Relaxed point defects in Bi2SbTe2S (P-3m1)

Each is one defect in a periodic cell, named by the atoms that it adds and removes. Nearby atoms may have rearranged, and its site needn't be the most stable one. Unless it was free, the lattice is the bulk crystal's, which may come from another functional.

One Sb vacancy (Bi28S14Sb13Te28, net moment 1 μB), relaxed in r2SCAN+rVV10:
83
Lattice="8.5248 7.3827 0 10.6559 -3.6913 0 -4.2624 0 -24.2755" pbc="T T T"
Te 2.13 -1.232 -22.7
Te 6.392 -1.233 -22.697
Te -0.001 2.458 -22.698
Te 4.262 2.459 -22.698
Te 8.525 2.458 -22.698
Te 12.786 2.459 -22.697
Te 6.39 6.149 -22.698
Bi -0.005 -0.004 -20.931
Bi 4.26 -0.003 -20.929
Bi 8.524 -0.001 -20.93
Bi 2.131 3.689 -20.935
Bi 6.397 3.686 -20.931
Bi 10.656 3.695 -20.93
Bi 14.918 3.688 -20.929
S 4.25 -2.461 -19.191
S 8.528 -2.474 -19.19
S 2.131 1.225 -19.19
S 6.401 1.234 -19.192
S 10.654 1.228 -19.191
S 4.263 4.921 -19.19
S 8.526 4.921 -19.186
Bi 2.109 -1.218 -17.454
Bi 6.394 -1.232 -17.495
Bi -0.008 2.458 -17.487
Bi 4.267 2.452 -17.485
Bi 8.55 2.471 -17.454
Bi 12.791 2.465 -17.485
Bi 6.392 6.122 -17.454
Te -0.039 0.015 -15.658
Te 4.264 -0.004 -15.708
Te 8.525 -0.002 -15.709
Te 6.399 3.646 -15.657
Te 2.131 3.688 -15.719
Te 10.691 3.714 -15.657
Te 14.921 3.688 -15.708
Sb 2.158 1.224 -12.988
Sb 10.636 1.212 -12.99
Sb 4.255 4.948 -12.987
Sb 8.527 4.926 -12.983
Sb 8.414 -2.379 -12.935
Sb 6.38 1.096 -12.933
Sb 12.913 4.974 -12.931
Sb 2.192 -1.254 -11.507
Sb 10.61 -1.266 -11.489
Sb 4.317 2.44 -11.487
Sb 8.474 2.424 -11.511
Sb 12.777 2.516 -11.486
Sb 6.385 6.219 -11.51
Te 0.003 -0.001 -8.631
Te 4.28 -0.007 -8.633
Te 8.508 -0.008 -8.632
Te 12.787 0.003 -8.639
Te 6.395 3.699 -8.631
Te 10.652 3.693 -8.631
Te 14.918 3.715 -8.633
Bi 8.522 -2.46 -6.853
Bi 2.14 1.235 -6.859
Bi 6.397 1.23 -6.854
Bi 10.654 1.225 -6.86
Bi 14.913 1.24 -6.86
Bi 8.525 4.924 -6.853
Bi 12.788 4.928 -6.854
S 6.394 -1.227 -5.133
S 10.675 -1.231 -5.13
S 4.256 2.479 -5.131
S 8.532 2.46 -5.128
S 12.777 2.45 -5.129
S 6.388 6.15 -5.128
S 10.655 6.164 -5.128
Bi 0.004 0.001 -3.394
Bi 4.26 0 -3.393
Bi 8.526 0.005 -3.392
Bi 12.788 0.001 -3.4
Bi 6.393 3.697 -3.396
Bi 10.655 3.69 -3.395
Bi 14.922 3.691 -3.393
Te 8.525 -2.459 -1.624
Te 2.132 1.23 -1.622
Te 6.396 1.232 -1.626
Te 10.656 1.234 -1.623
Te 14.922 1.233 -1.623
Te 8.526 4.923 -1.624
Te 12.789 4.925 -1.625
